Relaxed surfaces of AsAg14 (C2/m)

Miller indices refer to the conventional cell with roughly a = 5.0 Å, b = 8.7 Å, c = 23.8 Å, beta = 89.0°. A slab's termination, or an adsorbate's site, needn't be the most stable one. Unless it was free, the lattice is the bulk crystal's, which may come from another functional.

A (001) slab (28 Ag and 2 As atoms), relaxed in r2SCAN:
30
Lattice="5.0279 0 0 2.5161 4.353 0 0 0 35.9384" pbc="T T F"
Ag 2.259 1.837 7.239
Ag 4.824 3.317 7.239
As 4.689 0.587 7.333
Ag 3.07 3.392 9.628
Ag 3.086 0.476 9.673
Ag 5.588 1.92 9.673
Ag 4.751 0.481 12.048
Ag 2.236 1.941 12.004
Ag 4.744 3.388 12.004
Ag 3.068 0.487 14.394
Ag 5.587 1.941 14.394
Ag 3.075 3.384 14.408
Ag 4.74 0.499 16.787
Ag 2.226 1.943 16.773
Ag 4.748 3.398 16.773
Ag 3.06 0.497 19.165
Ag 5.583 1.952 19.165
Ag 3.068 3.396 19.152
Ag 4.733 0.511 21.531
Ag 2.221 1.954 21.545
Ag 4.741 3.407 21.545
Ag 3.064 0.506 23.934
Ag 5.572 1.954 23.934
Ag 3.058 3.414 23.89
Ag 4.738 0.502 26.311
Ag 2.221 1.975 26.265
Ag 4.723 3.419 26.265
As 3.119 3.308 28.605
Ag 2.985 0.578 28.7
Ag 5.55 2.058 28.7

A (001) slab with S added as an adsorbate (84 Ag, 6 As and 1 S atoms), relaxed in r2SCAN with the first 45 atoms held:
91
Lattice="0.0044 8.7061 0 -7.5397 4.353 0 0 0 35.9384" pbc="T T F"
Ag -2.769 1.837 5.989
Ag -5.232 3.317 5.989
Ag -0.204 3.317 5.989
Ag -5.281 6.19 5.989
Ag -0.253 6.19 5.989
Ag -2.716 7.67 5.989
As -0.338 0.587 6.083
As -2.85 4.94 6.083
As -5.362 9.293 6.083
Ag -1.957 3.392 8.378
Ag -4.454 4.829 8.423
Ag -6.98 6.273 8.423
Ag -1.952 6.273 8.423
Ag -4.469 7.745 8.378
Ag -6.966 9.182 8.423
Ag -1.938 9.182 8.423
Ag -4.464 10.626 8.423
Ag -6.981 12.099 8.378
Ag -0.277 0.481 10.798
Ag -2.792 1.941 10.754
Ag -5.312 3.388 10.754
Ag -0.284 3.388 10.754
Ag -2.789 4.834 10.798
Ag -5.303 6.294 10.754
Ag -0.276 6.294 10.754
Ag -2.795 7.741 10.754
Ag -5.301 9.187 10.798
Ag -4.472 4.84 13.144
Ag -6.981 6.294 13.144
Ag -1.953 6.294 13.144
Ag -6.984 9.193 13.144
Ag -1.956 9.193 13.144
Ag -4.464 10.647 13.144
Ag -1.953 3.384 13.158
Ag -4.464 7.737 13.158
Ag -6.976 12.09 13.158
Ag -0.288 0.499 15.537
Ag -2.802 1.943 15.523
Ag -5.308 3.398 15.523
Ag -0.28 3.398 15.523
Ag -2.8 4.852 15.537
Ag -5.314 6.296 15.523
Ag -0.286 6.296 15.523
Ag -2.792 7.751 15.523
Ag -5.311 9.205 15.537
Ag -1.961 3.399 17.909
Ag -4.483 4.854 17.92
Ag -6.99 6.307 17.924
Ag -1.959 6.31 17.92
Ag -4.475 7.755 17.911
Ag -6.992 9.206 17.924
Ag -1.963 9.208 17.924
Ag -4.471 10.661 17.924
Ag -6.987 12.108 17.909
Ag -0.296 0.514 20.307
Ag -2.807 1.959 20.308
Ag -5.32 3.411 20.3
Ag -0.292 3.411 20.308
Ag -2.806 4.863 20.281
Ag -5.326 6.313 20.296
Ag -0.291 6.312 20.3
Ag -2.801 7.77 20.296
Ag -5.323 9.225 20.3
Ag -1.969 3.413 22.674
Ag -4.484 4.882 22.674
Ag -7.006 6.315 22.722
Ag -1.982 6.325 22.674
Ag -4.484 7.772 22.659
Ag -7.001 9.213 22.711
Ag -1.962 9.226 22.722
Ag -4.473 10.672 22.711
Ag -6.994 12.121 22.666
Ag -5.318 3.446 25.007
Ag -2.806 4.864 25.006
Ag -5.337 6.34 25.04
Ag -0.322 6.329 25.007
Ag -2.818 7.793 25.04
Ag -5.334 9.244 25.046
Ag -0.287 0.497 25.137
Ag -2.786 1.967 25.102
Ag -0.308 3.396 25.102
As -4.514 7.824 27.275
As -2.019 3.499 27.358
Ag -4.456 4.87 27.401
Ag -1.986 6.295 27.401
As -6.823 11.824 27.392
Ag -7.029 9.196 27.543
Ag -4.444 10.687 27.543
Ag -6.907 6.435 27.58
Ag -2.115 9.2 27.58
S -0.092 0.159 29.011

A (001) slab with S added as an adsorbate (84 Ag, 6 As and 1 S atoms), relaxed in r2SCAN with the first 45 atoms held:
91
Lattice="0.0044 8.7061 0 -7.5397 4.353 0 0 0 35.9384" pbc="T T F"
Ag -2.769 1.837 5.989
Ag -5.232 3.317 5.989
Ag -0.204 3.317 5.989
Ag -5.281 6.19 5.989
Ag -0.253 6.19 5.989
Ag -2.716 7.67 5.989
As -0.338 0.587 6.083
As -2.85 4.94 6.083
As -5.362 9.293 6.083
Ag -1.957 3.392 8.378
Ag -4.454 4.829 8.423
Ag -6.98 6.273 8.423
Ag -1.952 6.273 8.423
Ag -4.469 7.745 8.378
Ag -6.966 9.182 8.423
Ag -1.938 9.182 8.423
Ag -4.464 10.626 8.423
Ag -6.981 12.099 8.378
Ag -0.277 0.481 10.798
Ag -2.792 1.941 10.754
Ag -5.312 3.388 10.754
Ag -0.284 3.388 10.754
Ag -2.789 4.834 10.798
Ag -5.303 6.294 10.754
Ag -0.276 6.294 10.754
Ag -2.795 7.741 10.754
Ag -5.301 9.187 10.798
Ag -4.472 4.84 13.144
Ag -6.981 6.294 13.144
Ag -1.953 6.294 13.144
Ag -6.984 9.193 13.144
Ag -1.956 9.193 13.144
Ag -4.464 10.647 13.144
Ag -1.953 3.384 13.158
Ag -4.464 7.737 13.158
Ag -6.976 12.09 13.158
Ag -0.288 0.499 15.537
Ag -2.802 1.943 15.523
Ag -5.308 3.398 15.523
Ag -0.28 3.398 15.523
Ag -2.8 4.852 15.537
Ag -5.314 6.296 15.523
Ag -0.286 6.296 15.523
Ag -2.792 7.751 15.523
Ag -5.311 9.205 15.537
Ag -1.962 3.392 17.911
Ag -4.479 4.845 17.923
Ag -6.986 6.302 17.921
Ag -1.96 6.305 17.921
Ag -4.47 7.747 17.909
Ag -6.986 9.201 17.922
Ag -1.964 9.201 17.924
Ag -4.468 10.654 17.924
Ag -6.981 12.102 17.909
Ag -0.295 0.497 20.294
Ag -2.806 1.942 20.316
Ag -5.317 3.391 20.306
Ag -0.287 3.407 20.292
Ag -2.802 4.86 20.285
Ag -5.316 6.301 20.298
Ag -0.289 6.305 20.299
Ag -2.799 7.758 20.313
Ag -5.311 9.21 20.306
Ag -1.969 3.404 22.663
Ag -4.471 4.823 22.665
Ag -7.03 6.307 22.663
Ag -1.97 6.311 22.7
Ag -4.476 7.76 22.67
Ag -6.976 9.22 22.699
Ag -1.963 9.206 22.743
Ag -4.465 10.646 22.748
Ag -6.986 12.117 22.679
Ag -5.36 6.257 24.913
Ag -0.288 3.448 25.008
Ag -2.832 4.854 25.028
Ag -0.304 6.348 25.027
Ag -0.296 0.51 25.115
Ag -2.771 1.976 25.131
Ag -5.315 3.366 25.087
Ag -2.824 7.789 25.091
Ag -5.294 9.194 25.127
As -1.834 3.447 27.33
Ag -2.094 6.223 27.438
As -4.42 7.571 27.385
As -6.913 12.118 27.371
Ag -4.661 4.916 27.503
Ag -6.946 6.604 27.473
Ag -7.08 9.433 27.461
Ag -4.46 10.848 27.633
Ag -1.629 9.248 27.703
S -3.737 8.937 29.081
